Relaxed surfaces of Ge4SeS3 (P-1)

Miller indices refer to the conventional cell with roughly a = 5.9 Å, b = 5.9 Å, c = 11.6 Å, alpha = 101.6°, beta = 101.3°, gamma = 102.0°. A slab's termination, or an adsorbate's site, needn't be the most stable one. Unless it was free, the lattice is the bulk crystal's, which may come from another functional.

A (001) slab (8 Ge, 6 S and 2 Se atoms), relaxed in r2SCAN+rVV10:
16
Lattice="5.7923 0 0 1.2011 5.6668 0 0 0 21.8306" pbc="T T F"
Ge 1.87 0.397 7
Ge 5.437 3.147 7.009
Se 2.915 3.52 7.129
S 5.296 0.757 7.286
S 2.365 0.705 9.345
S 5.842 3.566 9.358
Ge 4.749 0.315 9.629
Ge 2.428 3.123 9.628
Ge 4.527 2.476 12.202
Ge 2.206 5.284 12.201
S 1.113 2.033 12.473
S 4.59 4.894 12.486
S 1.66 4.842 14.545
Se 4.041 2.079 14.702
Ge 1.518 2.452 14.821
Ge 5.086 5.202 14.83

A (001) slab (8 Ge, 6 S and 2 Se atoms), relaxed in r2SCAN+rVV10:
16
Lattice="5.7923 0 0 1.2011 5.6668 0 0 0 22.0742" pbc="T T F"
Ge 4.508 2.476 7.04
Ge 2.248 5.342 6.997
S 1.109 2.092 7.286
S 4.618 4.893 7.3
S 3.99 2.051 9.369
Se 1.762 4.952 9.464
Ge 1.616 2.419 9.643
Ge 5.05 5.325 9.654
Ge 1.862 0.381 12.431
Ge 5.421 3.141 12.42
Se 2.917 3.514 12.61
S 5.28 0.748 12.705
S 2.369 0.708 14.789
S 5.853 3.573 14.774
Ge 4.762 0.323 15.034
Ge 2.431 3.124 15.077

A (001) slab (16 Ge, 12 S and 4 Se atoms), relaxed in r2SCAN+rVV10 with the first 16 atoms held:
32
Lattice="5.7923 0 0 1.2011 5.6668 0 0 0 32.5366" pbc="T T F"
Ge 4.535 2.486 12.181
Ge 2.213 5.292 12.235
S 1.11 2.04 12.524
S 4.596 4.895 12.516
S 1.677 4.858 14.581
Se 4.033 2.082 14.657
Ge 1.539 2.47 14.881
Ge 5.098 5.222 14.874
Ge 1.901 0.262 17.656
Ge 5.335 3.177 17.663
Se 5.199 0.65 17.879
S 2.964 3.541 17.955
S 2.33 0.692 20.012
S 5.838 3.504 20.02
Ge 2.429 3.106 20.301
Ge 4.698 0.246 20.355
Ge 1.868 0.394 7.029
Ge 5.434 3.14 7.034
Se 2.914 3.516 7.154
S 5.293 0.751 7.31
S 2.362 0.702 9.375
S 5.84 3.56 9.382
Ge 4.747 0.311 9.656
Ge 2.429 3.119 9.655
Ge 4.485 2.421 22.881
Ge 2.213 5.28 22.882
S 1.078 2.03 23.161
S 4.593 4.838 23.155
S 3.94 1.981 25.226
Se 1.727 4.883 25.382
Ge 1.572 2.338 25.507
Ge 4.999 5.258 25.503

A (001) slab (16 Ge, 12 S and 4 Se atoms), relaxed in r2SCAN+rVV10 with the first 16 atoms held:
32
Lattice="5.7923 0 0 1.2011 5.6668 0 0 0 32.7801" pbc="T T F"
Ge 1.857 0.377 12.432
Ge 5.416 3.129 12.425
Se 2.922 3.517 12.648
S 5.278 0.741 12.724
S 2.36 0.704 14.789
S 5.845 3.559 14.781
Ge 4.743 0.307 15.07
Ge 2.421 3.113 15.124
Ge 4.535 2.486 17.656
Ge 2.213 5.292 17.71
S 1.11 2.04 17.999
S 4.596 4.895 17.991
Se 4.033 2.082 20.132
S 1.677 4.858 20.056
Ge 5.098 5.222 20.349
Ge 1.539 2.47 20.355
Ge 4.508 2.476 7.04
Ge 2.248 5.342 6.997
S 1.109 2.092 7.286
S 4.618 4.893 7.3
S 3.99 2.051 9.369
Se 1.762 4.952 9.464
Ge 1.616 2.419 9.643
Ge 5.05 5.325 9.654
Ge 1.906 0.274 23.126
Ge 5.34 3.18 23.137
Se 5.194 0.647 23.316
S 2.966 3.548 23.411
S 2.337 0.706 25.48
S 5.847 3.507 25.495
Ge 2.447 3.123 25.74
Ge 4.708 0.257 25.783

A (001) slab (8 Ge, 6 S and 2 Se atoms), relaxed in r2SCAN+D4:
16
Lattice="5.7923 0 0 1.2011 5.6668 0 0 0 21.8306" pbc="T T F"
Ge 1.868 0.396 6.991
Ge 5.436 3.146 7
Se 2.916 3.52 7.116
S 5.296 0.757 7.276
S 2.366 0.706 9.335
S 5.843 3.567 9.347
Ge 4.748 0.314 9.618
Ge 2.428 3.122 9.614
Ge 4.528 2.477 12.216
Ge 2.208 5.285 12.212
S 1.112 2.032 12.484
S 4.59 4.893 12.496
S 1.66 4.842 14.554
Se 4.039 2.079 14.715
Ge 1.519 2.453 14.831
Ge 5.087 5.203 14.84

A (001) slab (8 Ge, 6 S and 2 Se atoms), relaxed in r2SCAN+D4:
16
Lattice="5.7923 0 0 1.2011 5.6668 0 0 0 22.0742" pbc="T T F"
Ge 4.507 2.478 7.028
Ge 2.246 5.343 6.987
S 1.106 2.091 7.276
S 4.615 4.894 7.29
S 3.986 2.051 9.358
Se 1.758 4.951 9.456
Ge 1.613 2.419 9.632
Ge 5.048 5.326 9.642
Ge 1.865 0.38 12.442
Ge 5.424 3.14 12.432
Se 2.921 3.515 12.618
S 5.284 0.749 12.717
S 2.372 0.708 14.799
S 5.856 3.572 14.784
Ge 4.764 0.322 15.046
Ge 2.433 3.123 15.087

A (-112) slab (24 Ge, 18 S and 6 Se atoms), relaxed in r2SCAN+D4:
48
Lattice="7.2933 0 0 -3.6316 14.0103 0 0 0 22.7512" pbc="T T F"
S 2.737 13.738 7.066
S -0.887 13.755 7.064
Se 0.907 2.781 7.167
S 4.562 2.758 7.333
Ge -0.892 11.315 7.506
Ge 2.739 11.317 7.514
Ge 4.494 6.753 8.275
Ge 0.915 0.548 8.426
Ge 4.552 0.568 8.442
Ge -0.959 4.004 8.359
Ge 2.781 3.995 8.356
Ge 0.977 6.72 8.396
S 2.727 8.248 8.713
Se -0.898 8.356 8.655
S -2.724 11.541 9.104
S 0.923 11.544 9.119
S 2.714 2.684 10.382
S 6.405 2.684 10.386
Se 4.561 5.803 10.734
S 0.922 5.862 10.816
Ge 0.879 9.783 10.795
Ge 4.611 9.777 10.777
Ge -0.902 13.422 10.963
Ge 2.752 13.525 10.956
Ge 4.556 3.388 11.795
Ge 0.917 3.491 11.788
S -0.906 11.051 11.935
Ge -0.864 7.13 11.956
Ge 2.698 7.136 11.974
Se 2.748 11.111 12.017
S 0.933 0.219 12.369
S 4.535 0.219 12.365
S -0.908 5.37 13.632
S 2.739 5.372 13.647
S 4.582 8.666 14.038
Se 0.913 8.557 14.097
Ge 6.389 2.335 14.309
Ge 2.732 2.355 14.325
Ge -0.962 10.194 14.356
Ge -2.766 12.918 14.395
Ge 0.974 12.91 14.392
Ge 2.814 10.16 14.476
Ge 0.908 5.598 15.245
Ge 4.569 5.597 15.237
S 6.378 0.145 15.418
Se 2.74 0.122 15.585
S 0.903 3.158 15.687
S 4.571 3.176 15.685
